Relaxed crystal structures

EuPdP (P63/mmc), relaxed in r2SCAN:
{"group": "P6_3/mmc", "cell": {"a": 4.145, "c": 8.326}, "sites": [["Eu", "2a", 0, 0, 0], ["Pd", "2c", "1/3", "2/3", 0.25], ["P", "2d", "1/3", "2/3", 0.75]]}

EuRe2 (P63/mmc), relaxed in r2SCAN:
{"group": "P6_3/mmc", "cell": {"a": 5.47, "c": 8.77}, "sites": [["Eu", "4f", "1/3", "2/3", 0.0626], ["Re", "2a", 0, 0, 0], ["Re", "6h", 0.8296, 0.6592, 0.25]]}

EuIr2 (P63/mmc), relaxed in r2SCAN:
{"group": "P6_3/mmc", "cell": {"a": 5.369, "c": 8.825}, "sites": [["Eu", "4f", "1/3", "2/3", 0.0684], ["Ir", "2a", 0, 0, 0], ["Ir", "6h", 0.8306, 0.6612, 0.25]]}

EuPt2 (P63/mmc), relaxed in r2SCAN:
{"group": "P6_3/mmc", "cell": {"a": 5.464, "c": 9.035}, "sites": [["Eu", "4f", "1/3", "2/3", 0.0655], ["Pt", "2a", 0, 0, 0], ["Pt", "6h", 0.8316, 0.6632, 0.25]]}

EuAgP (P63/mmc), relaxed in r2SCAN:
{"group": "P6_3/mmc", "cell": {"a": 4.375, "c": 8.007}, "sites": [["Eu", "2a", 0, 0, 0], ["Ag", "2c", "1/3", "2/3", 0.25], ["P", "2d", "1/3", "2/3", 0.75]]}

EuNi2 (P63/mmc), relaxed in r2SCAN:
{"group": "P6_3/mmc", "cell": {"a": 5.104, "c": 8.433}, "sites": [["Eu", "4f", "1/3", "2/3", 0.0642], ["Ni", "2a", 0, 0, 0], ["Ni", "6h", 0.8386, 0.6772, 0.25]]}

Eu2Ni3Ir (P63/mmc), relaxed in r2SCAN:
{"group": "P6_3/mmc", "cell": {"a": 5.143, "c": 8.623}, "sites": [["Eu", "4f", "1/3", "2/3", 0.065], ["Ir", "2a", 0, 0, 0], ["Ni", "6h", 0.835, 0.67, 0.25]]}

Eu2Rh3Ir (P63/mmc), relaxed in r2SCAN:
{"group": "P6_3/mmc", "cell": {"a": 5.36, "c": 8.784}, "sites": [["Eu", "4f", "1/3", "2/3", 0.0675], ["Ir", "2a", 0, 0, 0], ["Rh", "6h", 0.8327, 0.6654, 0.25]]}
